Relaxed structures: Zn0.5Mg0.5Se/MgSe on InP(001)

Each layer is strained to the substrate's lattice, and an alloy is one quasirandom cell.

A superlattice of the two layers (Mg36Se48Zn12), relaxed in r2SCAN:
96
Lattice="8.3226 0 0 0 8.3226 0 0 0 34.9999" pbc="T T T"
Zn 0.02 0.024 0.701
Mg 4.157 0.017 0.698
Mg 0.01 4.154 0.716
Mg 4.152 4.151 0.717
Se 6.315 0.049 2.101
Se 2.018 8.322 2.145
Se 6.244 4.114 2.185
Se 2.078 4.165 2.223
Zn 2.054 2.056 3.539
Zn 6.27 2.053 3.536
Zn 2.053 6.268 3.551
Mg 6.269 6.267 3.571
Se 4.16 2.013 4.855
Se 0.003 2.079 4.932
Se 4.091 6.308 4.933
Se 0.073 6.243 5.008
Zn 0.028 0.027 6.32
Zn 4.134 0.028 6.306
Zn 0.028 4.135 6.327
Mg 4.136 4.135 6.306
Se 6.24 0 7.627
Se 2.082 0.065 7.703
Se 6.299 4.162 7.692
Se 2.021 4.095 7.769
Mg 6.261 2.056 9.14
Mg 6.263 6.265 9.149
Zn 2.053 2.054 9.156
Mg 2.055 6.262 9.16
Se 4.1 2.08 10.533
Se 0.059 2.015 10.607
Se 4.161 6.241 10.603
Se 8.32 6.306 10.678
Mg 4.14 0.025 12.049
Zn 0.026 0.027 12.068
Mg 0.024 4.139 12.064
Mg 4.135 4.137 12.055
Se 6.296 0.063 13.448
Se 2.026 0.001 13.523
Se 6.24 4.091 13.498
Se 2.08 4.16 13.576
Zn 2.065 2.063 14.907
Zn 6.256 2.06 14.892
Mg 6.253 6.249 14.88
Zn 2.062 6.257 14.905
Se 4.164 2.068 16.248
Se 8.318 2.075 16.278
Se 0.046 6.244 16.322
Se 4.109 6.253 16.29
Mg 0.012 0.009 17.793
Mg 4.147 0.009 17.78
Mg 0.013 4.15 17.783
Mg 4.147 4.151 17.759
Se 2.084 0.011 19.294
Se 6.237 0.002 19.267
Se 2.088 4.149 19.28
Se 6.233 4.158 19.253
Mg 2.083 2.082 20.788
Mg 6.239 2.082 20.765
Mg 2.083 6.239 20.768
Mg 6.239 6.239 20.759
Se 4.168 2.081 22.273
Se 8.316 2.082 22.268
Se 4.164 6.24 22.264
Se 8.32 6.24 22.26
Mg 4.163 4.163 23.765
Mg 8.321 4.163 23.763
Mg 4.163 8.32 23.764
Mg 8.321 8.32 23.761
Se 2.081 -0.001 25.259
Se 2.08 4.161 25.259
Se 6.242 4.162 25.261
Se 6.242 8.322 25.262
Mg 2.082 2.082 26.758
Mg 6.241 2.082 26.759
Mg 2.082 6.241 26.757
Mg 6.241 6.241 26.758
Se 0 2.083 28.254
Se 4.162 2.086 28.26
Se 0 6.24 28.251
Se 4.162 6.236 28.257
Mg 4.164 8.321 29.748
Mg 8.322 8.321 29.745
Mg 0 4.163 29.754
Mg 4.164 4.163 29.77
Se 2.08 8.317 31.236
Se 6.244 8.32 31.244
Se 2.072 4.169 31.26
Se 6.253 4.165 31.268
Mg 2.072 2.069 32.731
Mg 6.255 2.069 32.75
Mg 2.07 6.256 32.759
Mg 6.256 6.256 32.763
Se 4.153 2.088 34.211
Se 4.162 6.241 34.238
Se 0.014 2.032 34.257
Se 0.004 6.299 34.285
